Relaxed structures: I4/mmm In(001) on P21/c Ag2SiS3(001)

4 cells of In(001) on 1 of Ag2SiS3(001), with [010] along [100]; the film is strained by +0.0% and −0.4% in the plane and +0.8% along its normal. The learned potential PET-MAD placed the film on the substrate, for up to three pairs of terminations. DFT then relaxed up to 6 Å on each side of the interface, with the rest of the substrate held and the rest of the film rigid, and the same atoms of each slab alone.

The interface (16 Ag, 20 In, 24 S and 8 Si atoms), relaxed in r2SCAN+rVV10:
68
Lattice="6.5875 0 0 0 6.6115 0 0 0 48" pbc="T T F"
S 6.018 1.668 7.448
Ag 1.052 6.537 7.371
S 2.569 4.672 7.591
Ag 0.326 3.821 8.379
S 3.085 1.165 9.153
Si 5.247 1.034 9.288
Si 3.2 5.605 9.358
S 5.347 5.491 9.601
Ag 1.731 2.574 10.743
S 5.893 2.005 11.038
S 2.252 4.991 11.132
Ag 4.195 3.529 12.23
Ag 0.806 0.223 12.261
S 2.739 1.676 13.357
S 5.68 5.317 13.409
Ag 3.27 5.88 13.889
S 6.185 2.176 14.85
Si 1.756 2.28 15.109
Si 6.295 4.332 15.147
S 1.866 4.436 15.406
Ag 4.781 0.731 16.366
S 2.371 1.294 16.846
S 5.312 4.935 16.898
Ag 3.855 3.083 18.025
Ag 0.658 6.388 17.994
S 5.789 1.629 19.122
S 2.142 4.6 19.174
Ag 6.32 4.037 19.654
S 2.647 1.13 20.614
Si 4.806 1.026 20.873
Si 2.757 5.585 20.911
S 4.916 5.482 21.17
Ag 1.243 2.574 22.131
S 5.421 2.011 22.61
S 1.774 4.982 22.662
Ag 0.318 0.223 23.79
Ag 3.708 3.529 23.759
S 2.267 1.683 24.883
S 5.191 5.29 24.918
Ag 2.762 5.864 25.433
S 5.722 2.107 26.398
Si 1.299 2.281 26.645
Si 5.774 4.273 26.646
S 1.329 4.433 26.996
Ag 4.464 0.74 28.122
S 1.937 1.195 28.314
S 4.614 4.848 28.299
Ag 3.434 2.896 29.713
In 5.427 4.53 31.031
In 5.285 1.117 31.065
In 1.863 4.71 31.177
In 1.793 1.183 31.334
In 3.683 6.128 33.442
In 0.232 2.862 33.545
In 3.59 2.861 33.506
In 0.274 6.133 33.682
In 1.538 1.366 36.07
In 4.832 1.366 36.07
In 1.538 4.671 36.07
In 4.832 4.671 36.07
In 3.185 3.01 38.418
In 6.479 3.01 38.418
In 3.185 6.316 38.418
In 6.479 6.316 38.418
In 1.538 1.361 40.786
In 4.832 1.361 40.786
In 1.538 4.667 40.786
In 4.832 4.667 40.786

The slab of P21/c Ag2SiS3(001) alone (16 Ag, 24 S and 8 Si atoms), relaxed in r2SCAN+rVV10:
48
Lattice="6.5875 0 0 0 6.6115 0 0 0 34.56" pbc="T T F"
Ag 1.052 6.537 6.645
S 6.018 1.668 6.721
S 2.569 4.672 6.865
Ag 0.326 3.821 7.652
S 3.085 1.165 8.427
Si 5.247 1.034 8.561
Si 3.2 5.605 8.632
S 5.347 5.491 8.874
Ag 1.731 2.574 10.017
S 5.893 2.005 10.311
S 2.252 4.991 10.405
Ag 0.806 0.223 11.534
Ag 4.195 3.529 11.503
S 2.739 1.676 12.631
S 5.68 5.317 12.683
Ag 3.27 5.88 13.162
S 6.185 2.176 14.123
Si 1.756 2.28 14.382
Si 6.295 4.332 14.42
S 1.866 4.436 14.679
Ag 4.781 0.731 15.64
S 2.371 1.294 16.119
S 5.312 4.935 16.171
Ag 3.855 3.083 17.299
Ag 0.658 6.388 17.268
S 5.789 1.629 18.395
S 2.142 4.6 18.447
Ag 6.32 4.037 18.927
S 2.647 1.13 19.887
Si 4.806 1.026 20.147
Si 2.757 5.585 20.184
S 4.916 5.482 20.443
Ag 1.243 2.574 21.404
S 5.421 2.011 21.884
S 1.774 4.982 21.936
Ag 3.708 3.529 23.032
Ag 0.318 0.223 23.063
S 2.266 1.684 24.149
S 5.2 5.317 24.238
Ag 2.776 5.873 24.564
S 5.744 2.193 25.673
Si 1.31 2.298 25.922
Si 5.836 4.352 25.993
S 1.418 4.471 26.136
Ag 4.187 0.548 26.925
S 1.92 1.353 27.693
S 5.052 4.99 27.827
Ag 3.446 3.224 27.943

The strained slab of I4/mmm In(001) alone (20 In atoms), relaxed in r2SCAN+rVV10:
20
Lattice="6.5875 0 0 0 6.6115 0 0 0 23.04" pbc="T T F"
In 1.839 1.198 6.641
In 5.132 1.198 6.641
In 1.839 4.504 6.641
In 5.132 4.504 6.641
In 0.192 2.853 9.072
In 3.486 2.853 9.072
In 0.192 6.159 9.072
In 3.486 6.159 9.072
In 1.84 1.197 11.52
In 5.134 1.197 11.52
In 1.84 4.503 11.52
In 5.134 4.503 11.52
In 0.193 2.842 13.869
In 3.487 2.842 13.869
In 0.193 6.147 13.869
In 3.487 6.147 13.869
In 1.841 1.193 16.236
In 5.134 1.193 16.236
In 1.841 4.499 16.236
In 5.134 4.499 16.236

The interface (16 Ag, 20 In, 24 S and 8 Si atoms), relaxed in r2SCAN+rVV10:
68
Lattice="6.5875 0 0 0 6.6115 0 0 0 48" pbc="T T F"
Ag 4.303 3.221 7.361
S 6.163 1.689 7.522
S 2.569 4.848 7.496
Ag 0.416 3.919 8.363
S 3.099 1.187 9.153
Si 5.276 1.073 9.319
Si 3.235 5.642 9.315
S 5.388 5.536 9.589
Ag 1.721 2.577 10.737
S 5.896 2.011 11.091
S 2.267 4.996 11.07
Ag 4.195 3.529 12.229
Ag 0.806 0.223 12.26
S 2.739 1.676 13.356
S 5.68 5.317 13.408
Ag 3.27 5.88 13.888
S 6.185 2.176 14.848
Si 1.756 2.28 15.107
Si 6.295 4.332 15.145
S 1.866 4.436 15.404
Ag 4.781 0.731 16.365
S 2.371 1.294 16.845
S 5.312 4.935 16.896
Ag 3.855 3.083 18.024
Ag 0.658 6.388 17.993
S 5.789 1.629 19.12
S 2.142 4.6 19.172
Ag 6.32 4.037 19.652
S 2.647 1.13 20.612
Si 4.806 1.026 20.872
Si 2.757 5.585 20.909
S 4.916 5.482 21.169
Ag 1.243 2.574 22.129
S 5.421 2.011 22.609
S 1.774 4.982 22.661
Ag 0.318 0.223 23.788
Ag 3.708 3.529 23.757
S 2.214 1.673 24.891
S 5.195 5.329 24.91
Ag 2.768 5.855 25.443
S 5.607 2.207 26.401
Si 1.185 2.252 26.624
Si 5.789 4.37 26.669
S 1.358 4.387 26.998
Ag 4.283 0.932 28.148
S 1.773 1.069 28.256
S 4.716 5.009 28.35
Ag 6.446 6.514 29.724
In 1.517 1.87 31.023
In 4.668 1.727 31.072
In 1.649 4.908 31.188
In 4.747 4.797 31.307
In 3.072 0.153 33.438
In 6.387 0.018 33.517
In 6.349 3.255 33.539
In 2.998 3.383 33.722
In 1.287 1.651 36.033
In 4.58 1.651 36.033
In 1.287 4.957 36.033
In 4.58 4.957 36.033
In 2.934 3.296 38.381
In 6.227 3.296 38.381
In 2.934 6.601 38.381
In 6.227 6.601 38.381
In 1.287 1.647 40.749
In 4.581 1.647 40.749
In 1.287 4.953 40.749
In 4.581 4.953 40.749

The slab of P21/c Ag2SiS3(001) alone (16 Ag, 24 S and 8 Si atoms), relaxed in r2SCAN+rVV10:
48
Lattice="6.5875 0 0 0 6.6115 0 0 0 34.56" pbc="T T F"
Ag 4.303 3.221 6.639
S 6.163 1.689 6.799
S 2.569 4.848 6.773
Ag 0.416 3.919 7.64
S 3.099 1.187 8.43
Si 5.276 1.073 8.597
Si 3.235 5.642 8.592
S 5.388 5.536 8.866
Ag 1.721 2.577 10.014
S 2.267 4.996 10.348
S 5.896 2.011 10.368
Ag 0.806 0.223 11.537
Ag 4.195 3.529 11.506
S 2.739 1.676 12.633
S 5.68 5.317 12.685
Ag 3.27 5.88 13.165
S 6.185 2.176 14.125
Si 1.756 2.28 14.385
Si 6.295 4.332 14.422
S 1.866 4.436 14.682
Ag 4.781 0.731 15.642
S 2.371 1.294 16.122
S 5.312 4.935 16.174
Ag 3.855 3.083 17.301
Ag 0.658 6.388 17.27
S 5.789 1.629 18.398
S 2.142 4.6 18.449
Ag 6.32 4.037 18.929
S 2.647 1.13 19.89
Si 4.806 1.026 20.149
Si 2.757 5.585 20.186
S 4.916 5.482 20.446
Ag 1.243 2.574 21.406
S 5.421 2.011 21.886
S 1.774 4.982 21.938
Ag 3.708 3.529 23.034
Ag 0.318 0.223 23.065
S 2.246 1.694 24.202
S 5.192 5.332 24.194
Ag 2.77 5.884 24.568
S 5.707 2.232 25.683
Si 1.277 2.325 25.965
Si 5.811 4.389 25.964
S 1.403 4.49 26.139
Ag 4.108 0.628 26.931
S 1.939 1.52 27.782
S 4.902 4.984 27.757
Ag 0.176 6.529 27.95
